Relaxed point defects in SnPO4F (C2/c)

Each is one defect in a periodic cell, named by the atoms that it adds and removes. Nearby atoms may have rearranged, and its site needn't be the most stable one. Unless it was free, the lattice is the bulk crystal's, which may come from another functional.

One F vacancy (F9O40P10Sn10, charge -1), loosely relaxed in r2SCAN:
69
Lattice="6.8033 3.9579 6.6676 7.1545 3.9579 -6.6312 -3.3138 7.9158 -6.6585" pbc="T T T"
Sn 5.498 11.853 -9.964
O 2.137 9.694 -9.07
P 4.575 6.598 -8.262
F 4.582 11.07 -8.287
O 0.061 9.654 -7.611
O 7.012 9.745 -7.452
O 5.253 7.522 -7.276
Sn 0.187 7.894 -6.671
Sn 6.964 8.062 -6.251
O 9.005 8.326 -5.954
O 2.01 8.383 -6.001
O 5.487 4.304 -5.943
O 5.471 12.317 -5.926
O 0.323 6.141 -5.712
O 7.254 6.064 -5.728
O 3.792 10.128 -5.715
P 6.233 5.219 -4.964
F -0.726 8.685 -4.997
P 9.758 9.244 -5.005
P 2.747 9.254 -4.987
F 9.794 12.625 -5.029
F 2.68 4.685 -4.912
P 6.208 13.19 -4.915
O -1.768 6.138 -4.293
O 1.714 10.132 -4.261
O 8.704 10.129 -4.301
O 5.209 6.08 -4.22
O 6.972 4.321 -3.963
O -0.024 4.368 -3.997
O 3.497 8.37 -4.007
O 10.494 8.406 -3.961
O 6.97 12.282 -3.949
Sn 5.531 8.064 -3.702
Sn 8.851 11.891 -3.36
Sn 1.751 3.914 -3.181
O 7.226 7.501 -2.662
O 3.705 11.462 -2.702
O 3.65 3.516 -2.641
O 0.167 7.454 -2.644
O 10.652 11.398 -2.648
O 5.502 9.73 -2.487
O 8.942 5.696 -2.354
O 1.92 5.709 -2.326
O 12.429 9.672 -2.292
F 4.525 7.25 -1.811
P 4.405 2.625 -1.665
P 7.898 6.593 -1.66
P 4.458 10.547 -1.731
F 7.949 11.093 -1.664
P 0.891 6.592 -1.605
F 11.361 7.128 -1.616
F 0.791 3.29 -1.515
O 6.842 5.72 -0.95
O 3.416 9.68 -1.01
O 10.333 9.674 -0.879
O 5.133 3.502 -0.651
O 1.669 7.521 -0.671
O 5.173 11.419 -0.697
O 8.624 7.442 -0.614
Sn 3.574 7.88 -0.141
Sn 6.963 3.978 0.01
Sn 10.436 7.918 0.081
O 5.363 8.344 0.64
O 3.635 6.136 0.867
O 10.551 6.149 1.021
F 6.041 4.766 1.675
P 6.076 9.22 1.66
O 8.488 6.11 2.511
Sn 5.153 3.971 3.371

One O vacancy (F10O39P10Sn10, charge +2), loosely relaxed in r2SCAN:
69
Lattice="6.8033 3.9579 6.6676 7.1545 3.9579 -6.6312 -3.3138 7.9158 -6.6585" pbc="T T T"
Sn 5.785 11.795 -9.864
O 3.852 7.59 -8.991
O 2.123 9.703 -9.014
F 4.566 11.106 -8.391
O 0 9.675 -7.614
O 7.047 9.693 -7.621
O 5.221 6.987 -6.895
Sn 0.18 7.93 -6.656
Sn 7.404 8.064 -6.567
O 5.388 4.499 -6.132
O 2.034 8.364 -6.035
O 5.49 12.314 -6.028
O 7.212 6.227 -5.755
P 5.714 5.897 -5.71
O 3.819 10.093 -5.723
O 0.369 6.231 -5.606
F 2.718 4.662 -5.058
P -0.673 5.322 -4.957
F -0.763 8.709 -4.962
F 6.27 8.76 -5.021
P 2.736 9.255 -5.019
P 6.237 13.133 -4.973
P 9.882 9.3 -4.888
F 9.836 12.674 -4.87
O 5.071 6.293 -4.415
O 1.688 10.14 -4.333
O -1.757 6.188 -4.226
O 8.801 10.136 -4.19
O 3.422 8.396 -3.961
O 6.975 12.226 -3.999
O 0.013 4.434 -3.928
O 10.508 8.358 -3.878
Sn 1.859 3.923 -3.337
Sn 5.256 8.01 -3.319
Sn 8.823 11.903 -3.261
O 7.068 7.476 -2.712
O 3.686 3.537 -2.649
O 8.753 5.694 -2.606
O 0.432 7.586 -2.556
O 3.677 11.486 -2.573
O 5.445 9.733 -2.356
O 2.037 5.673 -2.346
O 12.35 9.671 -2.316
P 7.752 6.519 -1.755
F 11.364 7.003 -1.674
F 4.417 7.153 -1.651
P 4.379 2.639 -1.631
F 0.874 3.193 -1.635
P 1.067 6.571 -1.598
P 11.24 10.388 -1.573
P 4.402 10.566 -1.595
F 7.879 11.072 -1.643
O 6.734 5.608 -1.08
O 10.152 9.486 -1.021
O 3.36 9.665 -0.908
O 8.529 7.29 -0.702
O 5.093 3.487 -0.586
O 5.128 11.411 -0.557
O 1.758 7.335 -0.489
Sn 10.351 7.733 -0.058
Sn 6.947 3.94 0.014
Sn 3.587 7.936 0.071
O 2.062 4.477 0.658
O 5.423 8.435 0.67
O 10.625 6.078 0.975
O 3.799 6.224 1.103
F 6.112 4.75 1.707
O 8.531 6.107 2.416
Sn 5.19 3.924 3.351

One O vacancy (F10O39P10Sn10, charge +1, atomic moments summing to 0.8 μB), loosely relaxed in r2SCAN:
69
Lattice="6.8033 3.9579 6.6676 7.1545 3.9579 -6.6312 -3.3138 7.9158 -6.6585" pbc="T T T"
Sn 5.441 11.871 -10.001
O 2.109 9.765 -9.095
O 3.863 7.596 -8.99
F 4.569 10.989 -8.237
O 0.028 9.634 -7.657
O 6.999 9.695 -7.583
O 5.179 6.983 -6.874
Sn 0.209 7.919 -6.624
Sn 7.423 8.08 -6.576
Sn 3.663 11.832 -6.637
O 5.377 4.499 -6.142
O 2.073 8.369 -6.013
O 5.493 12.324 -5.981
O 7.218 6.224 -5.817
P 5.723 5.891 -5.719
O 0.38 6.16 -5.685
O 3.844 10.102 -5.641
F 2.8 4.695 -5.023
F 6.31 8.733 -4.991
F -0.642 8.773 -5.007
P 2.765 9.241 -4.973
P 9.894 9.305 -4.897
F 9.811 12.659 -4.916
P 6.26 13.132 -4.948
O 5.133 6.275 -4.397
O -1.727 6.05 -4.27
O 1.722 10.113 -4.262
O 8.82 10.142 -4.193
O 0.031 4.285 -4.094
O 7.008 12.203 -4.004
O 3.458 8.353 -3.941
O 10.553 8.392 -3.885
Sn 1.85 3.961 -3.354
Sn 5.301 7.986 -3.292
Sn 8.848 11.919 -3.262
O 7.103 7.458 -2.657
O 3.656 3.62 -2.566
O 0.143 7.551 -2.601
O 3.719 11.518 -2.579
O 1.895 5.742 -2.439
O 5.464 9.737 -2.371
O 8.924 5.777 -2.326
O 12.366 9.68 -2.294
F 0.874 3.216 -1.652
P 0.91 6.635 -1.68
F 11.389 7.035 -1.653
F 4.382 7.107 -1.688
P 4.379 2.653 -1.633
P 7.795 6.547 -1.641
P 11.238 10.387 -1.567
P 4.429 10.577 -1.605
F 7.922 11.092 -1.638
O 10.142 9.474 -1.053
O 6.745 5.612 -1.029
O 3.36 9.683 -0.953
O 5.108 3.441 -0.552
O 1.687 7.414 -0.618
O 5.151 11.405 -0.559
O 8.426 7.395 -0.526
Sn 10.325 7.731 -0.055
Sn 3.536 7.933 0.004
O 5.414 8.394 0.532
O 2.076 4.446 0.679
O 10.636 6.085 0.989
O 3.773 6.232 1.044
P 6.122 9.207 1.622
F 6.111 4.747 1.711
O 8.592 6.099 2.487
Sn 5.218 3.928 3.363

One Sn vacancy (F10O40P10Sn9, charge -4), loosely relaxed in r2SCAN:
69
Lattice="6.8033 3.9579 6.6676 7.1545 3.9579 -6.6312 -3.3138 7.9158 -6.6585" pbc="T T T"
Sn 5.494 11.871 -9.96
O 2.126 9.633 -9.088
F 4.585 11.066 -8.273
P 4.479 6.574 -8.142
O 6.94 9.757 -7.8
O 0.066 9.662 -7.645
O 4.952 7.363 -7.011
Sn 0.155 7.946 -6.669
Sn 3.685 11.843 -6.624
O 1.969 8.419 -5.956
O 5.521 12.301 -5.973
O 5.489 4.376 -5.883
O 0.344 6.189 -5.74
O 3.77 10.128 -5.645
O 7.364 6.074 -5.46
P 9.827 9.255 -5.121
F -0.75 8.719 -5.017
F 9.743 12.712 -4.997
P 6.265 13.184 -4.969
F 2.728 4.691 -4.919
P 6.305 5.254 -4.879
F 6.229 8.914 -4.872
P 2.725 9.261 -4.93
O 8.726 10.11 -4.394
O -1.702 6.127 -4.27
O 0.017 4.29 -4.178
O 1.712 10.155 -4.2
O 5.228 6.041 -4.053
O 3.447 8.35 -3.955
O 10.493 8.416 -3.988
O 6.981 12.281 -3.966
O 6.907 4.198 -3.864
Sn 5.397 7.934 -3.461
Sn 8.845 11.8 -3.369
Sn 1.757 3.942 -3.173
O 0.242 7.674 -2.768
O 3.706 3.523 -2.677
O 3.661 11.466 -2.658
O 1.921 5.833 -2.577
O 10.615 11.372 -2.607
O 7.136 7.582 -2.456
O 8.853 5.743 -2.362
O 5.384 9.674 -2.355
O 12.384 9.678 -2.202
F 0.921 2.962 -1.76
P 0.843 6.618 -1.751
P 4.426 2.612 -1.702
F 4.425 7.181 -1.717
P 4.376 10.563 -1.654
F 7.869 11.082 -1.661
P 7.854 6.594 -1.569
F 11.366 7.073 -1.602
O 10.167 9.496 -1.046
O 6.805 5.684 -0.893
O 3.31 9.74 -0.917
O 5.182 3.454 -0.676
O 1.661 7.496 -0.749
O 5.121 11.445 -0.649
O 8.617 7.341 -0.485
Sn 3.477 7.921 -0.074
Sn 10.479 7.908 0.103
O 2.199 4.508 0.38
O 5.337 8.489 0.518
O 10.644 6.092 0.95
O 3.785 6.335 1.08
P 6.1 9.235 1.603
F 6.085 4.748 1.695
O 8.571 6.157 2.392
Sn 5.109 4.032 3.405

One Sn vacancy (F10O40P10Sn9, charge -3, atomic moments summing to 0.8 μB), loosely relaxed in r2SCAN:
69
Lattice="6.8033 3.9579 6.6676 7.1545 3.9579 -6.6312 -3.3138 7.9158 -6.6585" pbc="T T T"
Sn 5.497 11.874 -9.96
O 2.132 9.664 -9.078
F 4.585 11.058 -8.292
P 4.514 6.568 -8.166
O 7.005 9.719 -7.681
O 0.062 9.671 -7.637
O 5.115 7.34 -7.059
Sn 0.154 7.951 -6.667
Sn 3.686 11.838 -6.625
O 1.983 8.402 -5.975
O 5.528 12.289 -5.986
O 5.463 4.368 -5.9
O 0.335 6.204 -5.714
O 3.775 10.117 -5.653
O 7.293 6.109 -5.593
P 9.791 9.262 -5.098
F -0.753 8.732 -5.002
F 9.762 12.697 -4.976
P 6.266 13.176 -4.98
F 2.716 4.686 -4.923
P 6.258 5.275 -4.93
F 6.232 8.91 -4.873
P 2.731 9.245 -4.943
O -1.725 6.137 -4.263
O 8.749 10.115 -4.314
O 1.705 10.123 -4.212
O 0.008 4.317 -4.133
O 5.213 6.076 -4.11
O 10.489 8.355 -4.052
O 3.448 8.338 -3.962
O 6.988 12.282 -3.973
O 6.945 4.286 -3.929
Sn 5.391 7.956 -3.446
Sn 8.845 11.833 -3.337
Sn 1.759 3.916 -3.186
O 3.703 3.535 -2.67
O 0.212 7.592 -2.707
O 3.654 11.465 -2.649
O 1.939 5.796 -2.524
O 7.143 7.553 -2.502
O 10.619 11.438 -2.539
O 8.877 5.736 -2.367
O 5.39 9.684 -2.337
O 12.358 9.672 -2.282
F 0.918 2.961 -1.759
P 4.42 2.628 -1.688
P 0.891 6.596 -1.704
F 4.436 7.185 -1.711
F 7.869 11.089 -1.655
P 7.856 6.584 -1.592
F 11.347 7.091 -1.62
P 4.375 10.572 -1.642
O 10.204 9.535 -1.008
O 6.814 5.669 -0.918
O 3.312 9.743 -0.904
O 5.168 3.47 -0.656
O 1.686 7.501 -0.729
O 5.113 11.458 -0.635
O 8.601 7.357 -0.512
Sn 3.504 7.93 -0.059
Sn 10.448 7.896 0.091
O 2.039 4.529 0.427
O 5.35 8.476 0.546
O 10.643 6.088 0.939
O 3.75 6.298 1.047
P 6.096 9.245 1.627
F 6.086 4.74 1.69
O 8.564 6.146 2.374
Sn 5.11 3.995 3.372

One interstitial F atom (F11O40P10Sn10, charge +1), loosely relaxed in r2SCAN:
71
Lattice="6.8033 3.9579 6.6676 7.1545 3.9579 -6.6312 -3.3138 7.9158 -6.6585" pbc="T T T"
O 5.342 10.071 -10.872
Sn 5.489 11.837 -9.945
O 2.14 9.64 -8.957
P 4.647 6.568 -8.272
F 4.528 11.078 -8.258
O -0.02 9.589 -7.631
O 7.116 9.571 -7.606
O 5.365 7.438 -7.25
Sn 7.209 7.842 -6.59
Sn 0.158 7.856 -6.631
F 6.242 11.187 -6.278
O 1.99 8.336 -5.98
O 5.508 4.332 -5.932
O 3.728 10.123 -5.758
O 5.398 12.27 -5.754
O 7.303 6.075 -5.661
O 0.298 6.119 -5.647
F 2.732 4.708 -4.987
F -0.752 8.677 -4.97
P 2.73 9.221 -4.986
P 6.237 5.237 -4.938
F 6.292 8.667 -4.945
P 9.754 9.214 -4.926
F 9.714 12.635 -4.938
P 6.338 13.261 -4.817
O 5.189 6.128 -4.254
O 1.703 10.089 -4.246
O 8.709 10.092 -4.211
O -0.058 4.341 -3.956
O 3.517 8.359 -4.015
O 6.944 4.368 -3.898
O 10.484 8.347 -3.907
O 7.029 12.317 -3.887
Sn 1.787 3.975 -3.319
Sn 5.334 7.88 -3.303
Sn 8.902 11.823 -3.232
O 3.621 3.355 -2.791
O 0.177 7.421 -2.658
O 3.708 11.394 -2.666
O 7.169 7.398 -2.624
O 10.755 11.436 -2.619
O 2.019 5.725 -2.418
O 5.468 9.637 -2.359
O 8.939 5.642 -2.271
P 4.313 2.554 -1.691
P 0.956 6.556 -1.678
F 0.965 3.121 -1.647
P 7.908 6.555 -1.6
F 4.416 7.085 -1.644
F 11.393 7.081 -1.604
P 4.412 10.499 -1.647
F 7.925 11.03 -1.614
O 3.355 9.627 -0.956
O 10.371 9.677 -0.912
O 6.867 5.718 -0.816
O 4.913 3.555 -0.695
O 1.664 7.444 -0.667
O 8.641 7.462 -0.616
O 5.124 11.367 -0.615
Sn 6.739 3.914 -0.061
Sn 3.491 7.885 0.019
Sn 10.481 7.92 0.023
O 1.879 4.354 0.708
O 5.326 8.337 0.677
O 10.591 6.095 0.937
O 3.631 6.13 0.975
F 6.041 4.727 1.672
P 6.035 9.208 1.703
O 8.492 6.129 2.399
Sn 5.167 3.921 3.376
O 5.328 5.678 4.322

One interstitial F atom (F11O40P10Sn10, charge -1), loosely relaxed in r2SCAN:
71
Lattice="6.8033 3.9579 6.6676 7.1545 3.9579 -6.6312 -3.3138 7.9158 -6.6585" pbc="T T T"
Sn 5.492 11.89 -10.03
O 2.079 9.624 -9.061
F 4.619 11.068 -8.341
O 7.149 9.82 -7.556
O 0.071 9.722 -7.516
O 5.312 7.524 -7.352
Sn 0.189 7.907 -6.684
Sn 3.669 11.823 -6.676
Sn 7.098 8.019 -6.628
O 5.497 4.413 -5.961
O 2.018 8.282 -5.955
O 5.502 12.253 -5.955
O 8.898 8.453 -5.922
O 0.267 6.085 -5.84
O 7.218 6.225 -5.697
O 3.771 10.057 -5.743
F 8.437 11.538 -5.516
F 2.712 4.745 -4.999
P 6.212 5.328 -4.968
F -0.746 8.753 -5.041
P 2.757 9.185 -4.976
F 6.181 8.724 -4.925
P 6.164 13.188 -4.943
P 9.7 9.175 -4.843
F 10.037 12.963 -4.716
O -1.78 6.222 -4.387
O 5.16 6.158 -4.222
O 1.746 10.053 -4.231
O -0.069 4.421 -4.017
O 6.963 4.452 -3.969
O 3.503 8.312 -3.98
O 8.805 9.826 -3.785
O 6.802 12.41 -3.798
Sn 8.753 11.847 -3.462
Sn 1.762 3.909 -3.361
Sn 5.288 7.887 -3.207
O 0.174 7.352 -2.905
O 3.605 3.449 -2.704
O 7.164 7.429 -2.657
O 3.662 11.43 -2.645
O 10.588 11.493 -2.605
O 1.976 5.65 -2.464
O 8.967 5.698 -2.358
O 12.344 9.69 -2.417
O 5.403 9.667 -2.295
P 0.98 6.629 -1.832
P 4.389 2.61 -1.695
P 11.338 10.586 -1.66
F 7.875 11.122 -1.68
F 0.858 3.2 -1.646
P 7.917 6.571 -1.647
F 11.38 7.121 -1.617
P 4.38 10.575 -1.592
F 4.397 7.155 -1.539
O 1.818 7.706 -1.187
O 6.899 5.7 -0.904
O 10.353 9.699 -0.877
O 5.165 3.557 -0.771
O 3.348 9.783 -0.801
O 8.645 7.482 -0.668
O 5.131 11.527 -0.669
Sn 10.468 7.919 0.04
Sn 3.282 7.99 0.148
O 5.242 8.32 0.663
O 10.535 6.151 1.013
O 3.503 6.22 1.113
F 6.061 4.695 1.647
P 6.013 9.231 1.603
O 8.365 6.163 2.308
O 3.377 4.148 2.492
Sn 5.151 3.927 3.332

One interstitial O atom (F10O41P10Sn10, charge -2), loosely relaxed in r2SCAN:
71
Lattice="6.8033 3.9579 6.6676 7.1545 3.9579 -6.6312 -3.3138 7.9158 -6.6585" pbc="T T T"
O 5.355 10.111 -10.875
Sn 5.455 11.824 -9.807
O 2.154 9.587 -9.153
F 4.614 11.082 -8.175
O 0.207 9.822 -7.58
O 7.109 9.654 -7.538
O 5.337 7.524 -7.408
Sn 7.163 7.855 -6.667
Sn 0.149 8.042 -6.618
O 5.367 12.279 -5.971
O 5.508 4.3 -5.939
O 8.99 8.274 -5.931
O 1.952 8.439 -5.918
O 7.265 6.072 -5.76
O 0.247 6.215 -5.732
O 3.764 10.115 -5.471
P 6.196 13.181 -5.077
F 2.783 4.797 -5.036
P 6.26 5.205 -4.972
P -0.746 5.324 -4.98
F 6.262 8.624 -4.986
F 9.702 12.662 -4.965
F -0.793 8.705 -4.914
P 9.643 9.219 -4.919
P 2.753 9.159 -4.818
O 8.506 10.134 -4.383
O 5.27 6.079 -4.214
O 3.558 8.029 -4.137
O 7.014 4.328 -3.993
O 0.021 4.477 -3.966
O 6.906 12.335 -4.017
O 10.226 8.488 -3.729
O 1.872 9.752 -3.725
Sn 1.863 3.992 -3.385
Sn 5.328 7.876 -3.306
Sn 8.729 11.801 -3.347
O 3.684 3.396 -2.893
O 0.196 7.409 -2.676
O 10.571 11.343 -2.661
O 7.141 7.468 -2.606
O 3.604 11.492 -2.588
O 2.02 5.706 -2.362
O 5.368 9.688 -2.421
O 8.879 5.709 -2.28
O 12.35 9.592 -2.321
P 4.512 2.672 -1.831
F 0.965 3.156 -1.709
P 0.96 6.574 -1.658
F 11.363 7.164 -1.691
P 4.374 10.598 -1.66
P 7.853 6.598 -1.556
F 4.415 7.117 -1.607
P 11.359 10.513 -1.646
F 7.834 11.113 -1.62
O 5.39 3.729 -1.246
O 6.83 5.82 -0.759
O 3.418 9.71 -0.839
O 10.35 9.735 -0.785
O 1.681 7.505 -0.693
O 5.172 11.501 -0.703
O 8.618 7.56 -0.648
Sn 3.5 7.917 0.048
Sn 10.495 7.881 -0.031
Sn 6.648 4.07 0.318
O 5.343 8.338 0.722
O 10.577 6.032 0.767
O 3.535 6.155 1.007
O 4.88 3.69 1.172
F 6.471 5.241 2.08
O 8.59 6.283 2.245
Sn 5.091 3.943 3.124

One interstitial O atom (F10O41P10Sn10, charge -1, atomic moments summing to 0.9 μB), loosely relaxed in r2SCAN:
71
Lattice="6.8033 3.9579 6.6676 7.1545 3.9579 -6.6312 -3.3138 7.9158 -6.6585" pbc="T T T"
O 5.337 10.116 -10.864
Sn 5.467 11.841 -9.837
O 2.168 9.636 -9.074
F 4.571 11.112 -8.179
O 7.093 9.663 -7.531
O 0.179 9.812 -7.541
O 5.328 7.543 -7.372
Sn 7.162 7.871 -6.645
Sn 0.143 8.006 -6.634
O 1.99 8.36 -5.971
O 5.517 4.299 -5.933
O 8.983 8.286 -5.893
O 5.412 12.246 -5.922
O 7.26 6.086 -5.745
O 0.235 6.206 -5.719
O 3.792 10.053 -5.588
F 2.763 4.78 -5.028
P 6.252 5.219 -4.966
P -0.766 5.32 -4.97
F 6.255 8.641 -4.969
F 9.713 12.674 -4.963
P 6.194 13.188 -5.022
F -0.782 8.7 -4.938
P 2.774 9.124 -4.905
P 9.643 9.253 -4.911
O 8.54 10.176 -4.354
O 5.235 6.095 -4.234
O 3.531 8.096 -4.064
O 6.999 4.362 -3.959
O -0.01 4.463 -3.959
O 6.922 12.37 -3.954
O 1.818 9.833 -3.917
O 10.286 8.518 -3.743
Sn 1.837 3.985 -3.378
Sn 5.341 7.867 -3.296
Sn 8.756 11.856 -3.318
O 3.66 3.393 -2.863
O 0.193 7.425 -2.664
O 10.594 11.374 -2.655
O 3.621 11.463 -2.664
O 7.157 7.442 -2.616
O 2.003 5.705 -2.361
O 5.392 9.685 -2.438
O 8.925 5.706 -2.284
O 12.405 9.66 -2.329
P 4.468 2.683 -1.784
F 0.961 3.166 -1.683
P 0.951 6.575 -1.651
F 11.4 7.172 -1.686
P 4.381 10.584 -1.694
P 7.886 6.588 -1.568
F 4.427 7.109 -1.606
P 11.375 10.547 -1.635
F 7.845 11.11 -1.628
O 5.272 3.779 -1.123
O 3.406 9.697 -0.899
O 6.878 5.779 -0.775
O 10.378 9.719 -0.814
O 1.677 7.498 -0.68
O 8.637 7.555 -0.656
O 5.155 11.5 -0.735
Sn 3.495 7.92 0.035
Sn 10.499 7.885 -0.011
Sn 6.773 3.985 0.212
O 5.322 8.348 0.72
O 10.56 6.06 0.828
O 3.561 6.133 0.985
O 4.87 3.452 1.221
F 6.33 5.183 1.893
O 8.524 6.239 2.293
Sn 5.105 4.006 3.193

One interstitial P atom (F10O40P11Sn10, charge +5), loosely relaxed in r2SCAN:
71
Lattice="6.8033 3.9579 6.6676 7.1545 3.9579 -6.6312 -3.3138 7.9158 -6.6585" pbc="T T T"
Sn 5.535 11.822 -10.144
O 2.066 9.805 -8.708
F 4.528 10.794 -8.608
P 4.468 6.673 -8.161
O 6.844 9.875 -7.559
O -0.118 9.571 -7.437
O 8.737 11.527 -7.312
O 5.156 7.489 -7.077
Sn 4.429 11.764 -6.911
Sn 7.019 8.072 -6.681
Sn 0.303 7.773 -6.619
O 5.57 4.441 -6.242
O 2.183 8.319 -6.145
O 8.852 8.6 -6.126
O 7.305 6.223 -5.852
O 3.904 10.144 -5.934
O 5.938 12.21 -5.827
O 0.42 6.031 -5.705
P 2.928 9.224 -5.214
P 6.319 5.333 -5.112
P 9.674 9.376 -5.147
F -0.597 8.739 -5.018
F 9.724 12.705 -4.956
F 6.266 8.714 -4.897
F 2.706 4.835 -4.846
P 6.397 13.308 -4.845
O 1.786 10.261 -4.624
O -1.775 6.126 -4.442
O 5.165 6.078 -4.445
O 7.024 4.386 -4.174
O -0.134 4.233 -4.111
O 3.527 8.537 -4.033
O 8.937 10.045 -4.03
O 7.12 12.548 -3.746
Sn 5.29 7.772 -3.37
Sn 1.669 3.953 -3.284
Sn 8.923 11.986 -3.215
O 7.039 7.118 -2.67
O 0.188 7.544 -2.746
O 3.987 11.516 -2.714
O 10.715 11.589 -2.528
O 3.491 3.549 -2.42
O 5.588 9.524 -2.412
O 1.806 5.684 -2.313
O 12.296 9.708 -2.232
O 8.777 5.375 -2.047
F 4.241 7.156 -1.762
F 0.691 3.171 -1.675
P 0.833 6.673 -1.675
P 4.671 10.481 -1.733
F 7.937 11.065 -1.68
F 11.174 7.166 -1.567
P 4.148 2.575 -1.5
P 7.727 6.407 -1.537
O 3.348 9.854 -1.095
O 10.182 9.746 -0.857
O 6.739 5.495 -0.715
O 8.39 7.397 -0.591
O 5.272 11.282 -0.605
O 4.734 3.527 -0.194
Sn 3.419 8.028 -0.071
Sn 10.135 8.003 0.096
O 5.313 8.414 0.437
O 3.606 6.25 0.842
O 10.661 6.357 1.083
P 4.701 3.651 1.328
F 5.843 4.626 1.619
P 6.055 9.162 1.557
O 3.47 4.161 2.062
O 8.515 6.147 2.393
Sn 5.815 4.061 5.151

One interstitial P atom (F10O40P11Sn10, charge +4, atomic moments summing to 0.8 μB), loosely relaxed in r2SCAN:
71
Lattice="6.8033 3.9579 6.6676 7.1545 3.9579 -6.6312 -3.3138 7.9158 -6.6585" pbc="T T T"
Sn 5.514 11.786 -10.147
O 3.816 7.859 -9.063
O 2.016 9.84 -8.678
F 4.508 10.739 -8.625
P 4.415 6.779 -8.184
O 6.841 9.845 -7.584
O -0.178 9.577 -7.436
O 8.726 11.48 -7.3
O 5.151 7.492 -7.045
Sn 4.425 11.753 -6.952
Sn 0.225 7.745 -6.664
Sn 7.009 8.071 -6.655
O 5.532 4.482 -6.138
O 2.103 8.277 -6.117
O 8.829 8.585 -6.064
O 3.811 10.122 -6.029
O 7.265 6.243 -5.778
O 0.387 6.014 -5.736
O 5.857 12.117 -5.738
P 2.897 9.194 -5.238
P 9.679 9.355 -5.104
P 6.263 5.338 -5.044
F -0.651 8.713 -5.035
F 9.721 12.661 -4.977
F 2.757 4.752 -4.944
F 6.28 8.744 -4.879
P 6.366 13.293 -4.878
O 1.763 10.225 -4.617
O -1.811 6.114 -4.487
O 5.14 6.104 -4.349
O 7.003 4.425 -4.089
O 3.564 8.527 -4.086
O -0.125 4.294 -4.045
O 8.981 10.063 -3.987
O 7.095 12.593 -3.74
Sn 1.712 3.992 -3.344
Sn 5.321 7.786 -3.33
Sn 8.883 12.029 -3.227
O 0.179 7.511 -2.767
O 3.966 11.319 -2.836
O 7.098 7.083 -2.659
O 3.467 3.582 -2.386
O 5.658 9.481 -2.365
O 12.195 9.954 -2.422
O 1.827 5.692 -2.327
O 8.766 5.272 -1.969
F 4.289 7.048 -1.756
P 4.598 10.383 -1.77
F 0.713 3.199 -1.677
P 0.832 6.656 -1.686
F 7.894 11.078 -1.711
F 11.512 7.406 -1.612
P 4.104 2.597 -1.462
P 7.778 6.408 -1.503
O 3.397 9.636 -1.154
O 10.183 9.784 -0.904
O 5.199 11.251 -0.656
O 6.78 5.553 -0.627
O 8.535 7.399 -0.647
O 4.668 3.535 -0.152
Sn 3.445 7.963 -0.092
Sn 10.345 7.978 -0.023
O 5.336 8.299 0.502
O 3.607 6.197 0.842
O 10.624 6.256 0.968
P 4.684 3.625 1.377
F 5.824 4.602 1.649
P 6.045 9.141 1.557
O 3.452 4.14 2.113
O 8.507 6.163 2.374
Sn 6.19 4.602 5.112

One interstitial Sn atom (F10O40P10Sn11, charge +4), loosely relaxed in r2SCAN:
71
Lattice="6.8033 3.9579 6.6676 7.1545 3.9579 -6.6312 -3.3138 7.9158 -6.6585" pbc="T T T"
Sn 5.433 11.899 -9.983
O 2.066 9.776 -9.128
O 7.11 11.338 -9.027
P 4.675 6.651 -8.365
F 4.532 11.1 -8.25
P 7.948 10.643 -8.001
O -0.011 9.615 -7.677
O 5.458 7.652 -7.491
O 8.8 11.646 -7.249
O 7.011 9.904 -6.876
Sn 7.275 7.65 -6.719
Sn 0.266 7.905 -6.667
O 2.136 8.511 -6.153
O 5.486 4.278 -5.975
O 8.97 8.222 -5.88
O 5.477 12.215 -5.882
O 7.274 5.988 -5.668
O 0.365 6.17 -5.697
O 4.006 10.165 -5.602
F 2.725 4.78 -4.971
P 6.188 5.159 -4.953
P -0.722 5.323 -5.007
F 6.212 8.428 -4.998
F -0.676 8.664 -4.992
P 2.818 9.242 -5.012
Sn 6.247 10.45 -4.997
F 9.739 12.733 -5.011
P 6.218 13.33 -5.01
P 9.638 9.216 -4.945
O 8.462 10.157 -4.35
O 5.134 6.054 -4.283
O -1.781 6.199 -4.33
O 1.806 10.145 -4.312
O 3.465 8.242 -4.071
O 6.984 12.235 -4.122
O -0.032 4.433 -3.969
O 6.871 4.301 -3.899
O 10.349 8.472 -3.829
Sn 1.787 4.047 -3.317
Sn 8.945 11.959 -3.298
Sn 5.143 7.684 -3.173
O 5.538 9.881 -3.109
O 10.756 11.427 -2.775
O 3.69 11.522 -2.714
O 3.596 3.598 -2.629
O 8.828 5.798 -2.459
O 7.017 7.588 -2.54
P 4.568 10.555 -1.971
O 1.621 5.544 -1.94
P 4.312 2.644 -1.68
F 0.955 2.982 -1.742
F 7.983 11.103 -1.725
P 7.863 6.661 -1.643
F 4.296 6.791 -1.588
F 11.392 7.14 -1.65
O 3.824 9.303 -1.486
O 10.441 9.849 -0.863
O 5.365 11.208 -0.89
O 6.871 5.791 -0.848
O 8.641 7.556 -0.689
O 5.02 3.47 -0.6
Sn 6.827 4.004 -0.05
Sn 3.552 7.916 0.009
Sn 10.453 8.03 -0.03
O 5.37 8.37 0.647
O 10.537 6.182 0.862
O 3.476 6.162 0.973
F 6.017 4.77 1.642
O 8.511 6.179 2.424
Sn 5.098 3.982 3.317
O 5.331 5.711 4.278
